Relaxed structures: amorphous Al62Zr24Mg14 oxide

A learned potential made each cell by melting and quenching, and DFT then relaxed it at 0 K.

A cell of the glass, with its volume free (Al24Mg6O60Zr9), relaxed in r2SCAN+rVV10:
99
Lattice="10.5044 0 0 0 10.5044 0 0 0 10.5044" pbc="T T T"
O 3.371 8.342 0.011
Al 5.695 5.73 0.114
O 7.144 4.765 0.235
O 5.9 7.442 0.237
O 3.406 1.003 0.335
Al 7.185 8.563 0.505
O 6.47 1.588 0.605
O 8.927 8.159 0.646
Al 4.76 2.032 0.684
O 9.059 0.298 0.797
O 1.065 9.518 0.904
O 4.275 5.665 1.155
O 9.697 5.824 1.177
Al 8.669 4.378 1.345
Al 3.693 7.357 1.388
Al 0.925 2.793 1.466
Al 9.936 9.409 1.532
O 1.958 4.203 1.772
Mg 2.487 10.45 1.85
Mg 7.459 0.57 1.953
O 6.661 9.341 1.976
O 4.559 2.948 2.142
O 2.073 7.032 2.138
Al 3.627 4.425 2.209
O 10.047 3.535 2.319
O 1.495 1.524 2.464
Zr 0.644 5.624 2.673
O 4.247 8.321 2.743
O 7.683 4.27 2.837
Mg 6.099 3.178 3.261
Al 5.989 8.328 3.338
O 9.828 9.479 3.281
O 7.12 1.509 3.602
O 5.816 6.405 3.581
O 2.275 9.935 3.788
O 3.696 4.817 3.904
O 7.633 7.901 3.924
Mg 8.8 2.858 3.972
O 9.715 6.341 3.971
Zr 2.626 7.969 4.097
Zr 7.685 5.853 4.386
O 1.553 6.279 4.423
Zr 1.375 1.158 4.476
Al 8.872 8.874 4.594
O 5.749 9.632 4.745
O 9.978 1.552 4.811
O 1.121 3.617 4.97
O 6.024 4.077 4.971
Al 2.84 3.889 5.128
Al 4.977 5.714 5.078
Al 6.802 0.62 5.154
O 3.123 2.11 5.212
O 8.8 4.316 5.422
Al 0.199 6.925 5.446
O 4.132 7.407 5.399
O 8.142 10.036 5.796
O 1.356 8.267 5.873
O 7.896 1.974 5.994
O 9.251 7.815 6.039
Al 10.366 4.068 6.129
O 6.558 6.251 6.093
Al 4.906 8.847 6.093
O 5.561 1.534 6.225
Al 6.598 3.058 6.262
O 1 0.348 6.411
O 3.803 4.712 6.394
Al 3.87 1.255 6.556
O 3.61 10.011 6.569
O 0.417 5.656 6.677
Zr 9.528 1.04 6.803
Al 1.958 9.446 7.127
O 10.325 2.956 7.548
O 5.866 8.543 7.52
Zr 7.955 8.55 7.599
O 6.498 3.775 7.86
Mg 6.894 5.738 7.889
O 3.319 2.066 8.069
O 2.633 7.963 8.132
O 9.455 9.879 8.175
Zr 4.129 4.119 8.321
Zr 1.425 6.291 8.287
O 8.257 1.54 8.66
O 8.266 6.911 8.743
O 1.826 10.267 8.832
O 5.159 5.854 8.898
O 2.512 4.853 9.046
Mg 4.624 7.895 9.017
Al 10.37 3.489 9.264
O 10.365 5.241 9.253
Al 2.362 1.329 9.43
O 7.288 9.499 9.506
Al 8.636 0.102 9.608
O 0.531 7.611 9.566
Zr 7.136 2.888 9.685
Al 1.776 8.838 9.925
O 4.991 3.27 9.96
O 1.083 2.454 10.144
Al 9.558 6.738 10.113
O 9.026 3.271 10.422

A cell of the glass, with its volume free (Al24Mg5O61Zr10), relaxed in r2SCAN+rVV10:
100
Lattice="10.436 0 0 0 10.436 0 0 0 10.436" pbc="T T T"
Al 3.861 9.654 0.008
O 9.956 0.809 0.106
Zr 7.821 0.984 0.096
O 5.77 4.372 0.062
Al 0.544 9.753 0.054
Al 7.018 5.744 0.281
O 7.886 7.422 0.322
Al 0.192 2.397 0.475
O 1.96 2.372 0.541
Mg 4.127 5.777 0.493
Zr 4.628 2.811 0.567
O 8.493 4.83 0.741
Al 6.406 8.428 0.716
O 2.19 10.059 0.659
O 0.353 6.577 0.79
O 6.257 1.811 1.246
O 5.715 6.783 1.213
Al 9.342 7.433 1.323
O 10.098 9.044 1.403
O 7.115 9.927 1.406
O 4.767 9.291 1.511
Al 2.337 1.05 1.639
O 3.795 4.221 1.773
O 10.035 2.998 2.046
Zr 1.738 5.149 2.032
Al 5.568 0.383 2.182
O 3.947 1.427 2.195
Al 9.126 4.516 2.349
O 2.889 6.718 2.579
O 1.064 0.841 2.797
O 8.721 7.101 2.955
Mg 4.868 7.538 2.97
Al 10.421 9.861 2.961
O 0.048 5.397 3.186
O 1.879 3.491 3.341
O 9.007 0.308 3.435
Mg 3.709 3.046 3.362
O 7.736 4.583 3.424
Al 0.566 2.373 3.716
O 6.631 8.241 3.8
O 0.85 8.516 3.776
O 5.81 0.554 3.929
Al 7.246 6.489 3.876
Al 2.395 7.665 4.028
O 5.528 5.968 4.098
O 3.84 8.537 4.368
Zr 7.524 9.917 4.449
Zr 10.101 6.988 4.702
O 4.946 3.163 4.771
O 9.873 3.185 4.885
O 1.774 6.46 5.175
O 1.232 1.606 5.295
Zr 7.962 3.728 5.278
Al 5.08 4.847 5.325
O 9.094 8.934 5.339
O 8.264 6.119 5.374
Al 5.492 1.614 5.537
O 7.324 1.829 5.593
O 3.987 0.525 5.848
Al 4.619 9.255 5.766
Al 2.29 0.636 6.257
O 6.28 9.77 6.338
O 6.465 4.619 6.438
O 3.945 5.164 6.605
Al 2.241 5.657 6.712
O 10.16 7.184 6.69
O 1.614 9.495 6.658
Zr 0.206 2.694 6.816
O 3.89 8.405 7.125
Zr 10 9.387 7.113
O 8.844 3.68 7.216
O 9.631 0.933 7.296
O 1.465 4.178 7.255
O 5.449 2.174 7.359
Zr 8.304 6.572 7.483
O 6.356 7.413 7.517
Mg 7.676 1.811 7.643
O 2.318 1.582 7.761
Al 2.247 8.437 8.038
Al 6.828 9.16 8.018
O 1.865 6.7 8.094
O 8.489 8.533 8.129
Zr 5.45 4.513 8.246
Al 4.017 1.69 8.276
Al 4.779 7.657 8.471
O 7.279 0.269 8.808
O 9.739 5.77 8.839
O 7.327 5.31 8.906
O 0.688 8.945 8.962
O 3.926 3.295 9.083
O 4.56 6.057 9.055
Mg 1.983 3.551 9.164
Al 8.866 4.221 9.299
O 0.018 3.318 9.444
O 7.878 2.698 9.489
Al 0.867 6.218 9.546
O 3.303 8.34 9.482
O 5.746 8.801 9.504
O 4.292 0.831 9.796
O 2.133 5.165 10.36

A cell of the glass, with its volume free (Al24Mg5O59Zr9), relaxed in r2SCAN+rVV10:
97
Lattice="10.4252 0 0 0 10.4252 0 0 0 10.4252" pbc="T T T"
O 2.65 0.444 0.023
Zr 9.773 7.931 0.081
O 7.98 8.968 0.145
O 5.726 4.488 0.261
O 5.453 7.373 0.352
Al 7.246 0.231 0.595
O 6.335 1.842 0.93
O 0.574 1.685 1.044
Mg 10 3.437 1.031
O 0.264 9.579 0.968
O 2.848 5.886 1.128
O 8.16 6.66 1.133
Al 6.901 7.946 1.211
O 5.875 9.595 1.291
O 3.304 8.96 1.52
Al 2.566 1.433 1.572
O 3.519 2.948 1.569
O 0.172 6.989 1.75
O 8.334 0.338 2.083
Al 5.047 2.172 2.099
Zr 2.084 7.564 2.187
Al 9.204 6.12 2.435
O 4.091 0.74 2.461
Mg 2.99 4.526 2.498
Zr 10.422 0.151 2.662
O 9.668 4.441 2.69
O 4.245 7.395 3.133
O 6.973 8.37 3.13
Zr 4.822 9.337 3.114
O 1.698 1.155 3.155
O 5.722 2.869 3.502
O 1.103 9.031 3.502
Al 7.678 10.026 3.54
O 1.744 3.906 3.864
O 6.869 5.561 3.897
O 9.032 7.09 3.87
O 2.136 6.776 4.108
O 6.173 0.124 4.182
Al 0.003 3.959 4.199
Al 5.906 4.292 4.43
O 9.198 10.203 4.414
Al 7.207 7.127 4.515
O 4.147 4.894 4.623
Al 2.498 0.762 4.66
Al 3.952 6.712 4.748
O 9.859 2.465 4.817
O 3.346 9.623 4.787
Al 1.904 8.366 4.989
Al 2.913 3.656 5.12
Mg 5.575 1.656 5.205
O 3.568 2.044 5.196
Al 9.805 6.979 5.413
O 5.547 7.535 5.385
O 10.36 5.273 5.482
Al 9.863 0.924 5.597
O 1.19 0.616 5.887
O 6.183 3.497 5.981
O 8.18 7.154 6.117
O 3.152 7.566 6.227
O 0.578 8.049 6.158
O 2.144 3.913 6.701
O 5.629 0.374 6.849
Zr 4.773 8.755 6.941
O 8.751 0.865 6.974
Al 0.641 4.816 7.019
Mg 2.121 0.979 7.61
Al 6.191 4.164 7.564
Al 7.679 7.014 7.774
O 9.741 4.045 7.874
O 6.574 8.355 7.895
O 3.126 9.74 7.892
O 4.662 4.895 7.99
O 3.64 2.145 8.108
Al 3.262 3.828 8.094
O 1.251 6.042 8.075
Zr 1.74 8.078 8.056
Mg 7.364 10.169 8.078
O 7.336 5.316 8.22
Al 5.154 1.346 8.252
Zr 9.222 2.101 8.475
O 6.344 2.684 8.57
O 0.649 1.58 8.785
O 9.106 6.883 8.822
O 3.91 7.648 8.808
O 0.429 9.399 8.895
Al 8.989 5.067 9.196
O 5.595 0.097 9.393
O 8.182 0.876 9.61
O 2.721 4.495 9.567
Al 1.51 5.688 9.94
Zr 4.467 5.794 10.037
Al 0.874 0.33 10.114
O 8.44 3.526 10.092
O 1.507 7.47 10.074
Zr 4.227 9.25 10.212
Al 6.73 3.145 10.281
O 10.388 5.037 10.352

A cell of the glass, with its volume free (Al24Mg6O60Zr9), relaxed in r2SCAN+rVV10:
99
Lattice="10.3104 0 0 0 10.3104 0 0 0 10.3104" pbc="T T T"
Zr 4.72 0.44 0
Al 2.175 6.237 0.116
Zr 0.497 0.694 0.21
O 9.053 5.149 0.389
Zr 5.29 7.052 0.414
Al 7.487 1.637 0.556
O 4.202 8.917 0.654
O 3.5 6.446 1.265
O 6.975 8.535 1.257
O 3.087 0.795 1.428
O 9.128 9.833 1.368
O 5.912 1.141 1.46
Mg 7.512 4.422 1.459
O 1.299 9.155 1.488
O 2.982 3.522 1.693
O 1.352 5.591 1.724
O 6.58 6.136 1.676
Al 9.964 5.517 1.932
Al 2.985 9.344 1.864
O 0.721 1.829 2.096
O 8.031 1.79 2.271
O 9.358 7.171 2.263
Al 10.156 8.783 2.407
Al 2.954 5.157 2.543
Al 7.558 7.348 2.613
Al 2.555 2.041 2.706
O 6.215 3.746 2.662
Mg 7.384 10.156 2.658
Al 9.542 2.469 2.831
O 9.252 4.189 2.791
Al 5.9 2.107 2.97
O 3.755 9.012 3.405
O 4.211 2.192 3.637
O 4.393 5.917 3.558
Al 5.916 5.054 3.713
O 7.718 8.657 3.855
O 6.264 0.755 4.049
O 7.287 6.115 4.015
O 2.411 4.292 4.092
O 0.18 9.326 4.059
O 2.2 1.092 4.26
O 9.629 1.826 4.523
Zr 4.39 0.264 4.663
Al 0.601 0.578 4.763
O 2.141 6.915 4.796
Zr 4.014 7.442 4.887
O 10.082 6.272 5.052
O 5.547 4.12 5.196
Al 1.343 5.32 5.177
Al 8.428 5.89 5.341
Mg 0.671 7.992 5.441
Zr 3.663 3.36 5.648
Al 7.287 8.756 5.553
O 5.546 9.014 5.644
Al 9.358 2.982 5.838
O 0.457 3.931 5.813
O 8.065 4.192 5.831
O 3.096 9.269 6.199
O 4.415 1.455 6.259
O 7.697 7.18 6.406
O 0.62 0.309 6.512
O 4.622 6.716 6.585
Al 6.446 4.004 6.728
O 2.436 4.98 6.668
O 8.042 9.873 6.739
O 2.324 2.414 6.95
Zr 2.713 0.524 7.388
O 0.324 8.207 7.376
O 9.647 2.527 7.537
O 4.765 3.943 7.502
Al 9.681 9.748 7.459
Mg 4.457 8.388 7.645
Mg 6.517 0.628 7.674
O 6.916 2.575 7.755
Zr 1.146 3.787 7.804
Mg 3.779 5.643 8.02
O 7.098 5.092 8.113
Al 7.121 6.873 8.065
O 9.868 5.06 8.309
O 4.613 10.283 8.325
Al 1.452 8.226 8.735
O 5.847 7.764 8.846
Zr 8.507 3.524 8.87
O 2.958 7.305 8.867
O 1.869 9.941 9.084
Al 5.465 3.696 9.175
O 9.542 9.905 9.215
O 8.326 7.53 9.253
O 2.317 4.72 9.431
Al 9.563 6.327 9.489
O 1.458 2.288 9.561
O 6.973 0.267 9.711
O 4.271 2.447 9.727
O 4.98 5.295 9.739
O 0.703 7.149 9.946
O 9.13 2.058 10.208
Al 8.112 9.153 10.222
Al 2.781 3.215 10.302
O 6.881 3.254 10.258

A cell of the glass, with its volume free (Al24Mg5O61Zr10), relaxed in r2SCAN+rVV10:
100
Lattice="10.3835 0 0 0 10.3835 0 0 0 10.3835" pbc="T T T"
Al 9.119 1.095 0.353
O 9.937 9.964 0.436
O 2.549 0.901 0.565
Al 6.117 1.543 0.634
O 3.325 8.747 0.809
O 9.876 2.541 0.902
Mg 3.791 6.753 0.856
Zr 6.612 5.18 1.058
Zr 9.206 8.021 1.19
O 0.931 8.093 1.271
O 7.645 1.049 1.368
Al 3.886 3.419 1.418
O 0.79 4.526 1.413
O 4.626 5.024 1.449
Al 1.168 6.257 1.379
O 4.867 1.902 1.784
O 7.524 6.809 1.787
O 5.73 9.101 1.809
Zr 3.809 10.302 2.087
Al 0.068 3.27 2.436
O 2.524 6.551 2.581
O 10.19 6.734 2.625
O 8.266 9.033 2.72
O 1.48 10.09 2.712
O 6.678 3.965 2.778
Al 6.649 7.99 2.934
Al 7.898 0.337 2.957
O 3.388 3.638 3.082
O 1.101 2.328 3.483
Mg 4.047 5.564 3.472
Zr 1.525 8.166 3.474
Mg 5.389 2.287 3.647
O 9.396 4.171 3.584
O 5.612 6.786 3.699
O 3.408 8.901 3.827
O 6.48 0.644 3.905
O 3.742 1.007 3.854
O 9.223 1.106 3.863
Al 0.666 0.652 3.998
Al 9.764 5.838 4.021
Al 7.572 4.432 4.218
O 8.122 6.147 4.514
Zr 2.732 2.904 4.829
O 7.018 8.527 4.871
O 0.175 9.407 4.879
O 0.458 6.747 5.076
Al 3.36 10.174 5.131
O 3.236 5.107 5.264
O 4.706 2.709 5.44
O 7.585 3.06 5.358
Al 6.555 6.794 5.382
Mg 8.993 8.216 5.436
Al 6.346 10.078 5.387
O 1.9 0.868 5.491
Al 8.649 1.682 5.458
O 6.108 5.031 5.563
O 1.215 3.652 6.106
O 7.651 0.481 6.237
Mg 1.519 5.579 6.234
O 4.808 10.144 6.249
O 2.545 8.958 6.309
Al 5.999 3.442 6.364
O 5.133 7.188 6.445
Al 4.362 5.576 6.542
O 9.989 1.454 6.617
O 8.067 7.019 6.911
Zr 0.889 9.995 6.963
Al 3.839 8.114 7.15
Al 0.24 2.941 7.361
O 2.96 6.532 7.471
O 9.357 9.275 7.489
O 4.815 4.361 7.673
O 6.447 2.535 7.8
Al 8.061 0.078 7.901
O 0.392 5.783 8.049
O 9.166 3.621 8.094
Al 4.914 0.152 8.186
O 6.542 9.7 8.227
O 3.903 1.621 8.257
Zr 9.245 7.344 8.389
O 1.507 0.496 8.641
O 4.171 8.939 8.644
Al 1.764 6.673 8.74
O 1.024 8.293 8.669
Al 4.836 3.07 8.836
O 1.144 3.041 8.896
Al 7.697 3.063 8.946
O 8.348 1.314 9.175
Al 2.472 1.905 9.398
O 8.008 8.234 9.844
Zr 10.197 4.377 9.9
Zr 5.924 8.669 10.049
O 5.32 0.34 10.085
O 6.161 3.073 10.145
O 3.508 3.232 10.105
O 8.131 4.425 10.164
O 2.212 6.135 10.287
O 9.874 6.415 10.332
O 5.55 6.751 10.267
Zr 1.604 9.569 10.379

A cell of the glass, with its volume free (Al24Mg6O60Zr9), relaxed in r2SCAN+rVV10:
99
Lattice="10.489 0 0 0 10.489 0 0 0 10.489" pbc="T T T"
Al 0.572 6.21 0.151
O 6.51 5.245 0.328
O 0.328 7.948 0.299
O 9.007 1.426 0.377
O 4.022 3.502 0.363
Mg 2.202 4.094 0.575
Al 7.916 2.739 0.73
O 5.827 8.535 0.682
Al 8.16 5.525 0.855
Al 4.378 7.593 0.901
O 4.447 0.569 1.188
O 6.312 2.438 1.164
Zr 0.673 1.607 1.364
O 3.956 5.969 1.423
O 1.175 5.489 1.632
Mg 5.266 4.406 1.667
O 1.366 10.228 1.66
O 8.514 4.002 1.824
Al 0.363 8.853 1.864
O 8.48 6.79 1.99
Zr 7.512 8.639 1.974
O 2.112 2.776 2.138
O 9.3 9.604 2.089
Al 5.677 1.22 2.235
Mg 3.149 10.11 2.177
O 3.583 8.234 2.366
O 6.897 0.07 2.756
Zr 2.543 6.385 2.885
O 0.892 7.674 3.018
O 10.483 1.465 3.292
O 4.872 2.237 3.43
O 6.178 7.798 3.437
Mg 8.73 0.509 3.503
Al 3.236 2.938 3.491
O 6.376 4.689 3.546
Mg 9.735 6.769 3.526
Al 8.036 4.071 3.567
O 3.663 4.679 3.69
O 3.592 10.292 4.057
O 8.693 8.306 4.293
O 7.962 2.491 4.367
O 9.178 5.113 4.406
Zr 4.576 8.637 4.504
Al 5.111 5.11 4.715
O 3.258 7.156 4.73
O 2.412 2.104 4.767
Al 0.707 1.554 4.939
Mg 6.033 2.385 5.045
Al 7.13 7.675 4.983
O 1.31 5.512 5.282
O 9.427 0.349 5.476
O 6.418 9.251 5.548
Al 3.153 0.573 5.612
Al 10.36 4.629 5.619
O 10.281 2.879 5.713
O 5.696 6.565 5.67
O 0.768 8.146 5.823
O 5.049 3.929 5.994
Al 2.028 6.951 5.983
Al 8.751 1.911 6.064
Zr 9.564 8.843 6.139
O 4.621 1.407 6.245
O 1.455 0.504 6.258
O 8.134 7.25 6.364
O 7.11 1.554 6.541
O 3.99 9.487 6.458
Zr 5.941 10.48 7.081
Al 4.402 2.897 7.256
O 9.814 5.037 7.292
O 2.998 7.128 7.436
Al 5.784 6.478 7.473
Al 8.719 6.369 7.743
O 9.46 1.971 7.953
O 2.962 2.277 8.082
O 7.187 5.576 8.124
O 9.66 7.809 8.131
O 5.758 8.126 8.133
Al 3.776 8.786 8.235
Zr 1.432 0.77 8.365
O 4.742 5.412 8.511
O 2.261 9.623 8.496
O 7.405 10.384 8.634
O 5.484 2.853 8.66
Al 3.219 6.228 8.934
Zr 9.78 3.785 8.955
O 4.904 10.242 8.958
O 10.168 10.259 9.125
Al 8.776 0.838 9.181
Al 6.238 4.421 9.222
O 1.766 5.495 9.545
O 7.906 3.478 9.604
Al 9.68 8.65 9.638
Al 6.425 9.092 9.559
O 3.647 7.715 9.802
Zr 4.124 1.75 10.019
O 9.436 5.654 10.05
O 2.132 1.297 10.266
O 8.056 8.614 10.315
O 0.47 3.225 10.372
